Relaxed structures: F-43m GaN(110) on Pm-3m LaAlO3(110)

3 cells of GaN(110) on 2 of LaAlO3(110), with [1-1-2] along [1-10]; the film is strained by −3.1% and −3.1% in the plane and +1.9% along its normal. The learned potential PET-MAD placed the film on the substrate, for up to three pairs of terminations. DFT then relaxed up to 6 Å on each side of the interface, with the rest of the substrate held and the rest of the film rigid, and the same atoms of each slab alone.

The strained slab of F-43m GaN(110) alone (36 Ga and 36 N atoms), relaxed in r2SCAN+rVV10:
72
Lattice="0 5.3384 0 -7.5497 0 0 0 0 32" pbc="T T F"
N -6.343 1.681 7.039
N -1.31 3.46 7.039
N -3.827 5.239 7.039
Ga -5.632 0.017 7.277
Ga -0.599 1.797 7.277
Ga -3.115 3.576 7.277
Ga -3.23 0.746 8.675
N -1.329 0.765 8.716
Ga -5.746 2.525 8.675
N -3.845 2.545 8.715
N -6.362 4.324 8.716
Ga -0.713 4.305 8.675
Ga -0.714 1.635 10.347
N -6.354 1.666 10.328
Ga -3.231 3.414 10.347
N -1.321 3.446 10.328
Ga -5.747 5.194 10.347
N -3.838 5.225 10.328
Ga -3.235 0.74 11.946
Ga -5.752 2.52 11.947
Ga -0.719 4.299 11.946
N -1.326 0.771 11.953
N -3.843 2.55 11.953
N -6.359 4.33 11.953
Ga -0.718 1.631 13.566
N -6.359 1.662 13.566
Ga -3.235 3.411 13.566
N -1.326 3.442 13.566
Ga -5.751 5.19 13.566
N -3.842 5.221 13.566
Ga -3.235 0.742 15.187
N -1.326 0.773 15.187
Ga -5.751 2.521 15.187
N -3.842 2.552 15.187
N -6.359 4.331 15.187
Ga -0.718 4.301 15.187
Ga -0.718 1.631 16.807
N -6.359 1.662 16.807
Ga -3.235 3.411 16.807
N -1.326 3.442 16.807
Ga -5.751 5.19 16.807
N -3.842 5.221 16.807
Ga -3.235 0.742 18.427
N -1.326 0.773 18.427
Ga -5.751 2.521 18.427
N -3.842 2.552 18.427
N -6.359 4.331 18.427
Ga -0.718 4.301 18.427
Ga -0.718 1.631 20.047
N -6.359 1.662 20.047
Ga -3.235 3.411 20.047
N -1.326 3.442 20.047
Ga -5.751 5.19 20.047
N -3.842 5.221 20.047
Ga -3.228 0.749 21.645
Ga -5.744 2.529 21.645
Ga -0.711 4.308 21.645
N -1.319 0.78 21.67
N -3.835 2.559 21.67
N -6.352 4.339 21.67
Ga -0.71 1.64 23.32
N -6.359 1.658 23.275
Ga -3.227 3.42 23.32
N -1.326 3.438 23.275
Ga -5.743 5.199 23.32
N -3.843 5.217 23.275
Ga -3.111 0.908 24.706
Ga -5.628 2.687 24.706
Ga -0.595 4.467 24.706
N -1.308 0.79 24.953
N -3.824 2.569 24.953
N -6.341 4.349 24.953
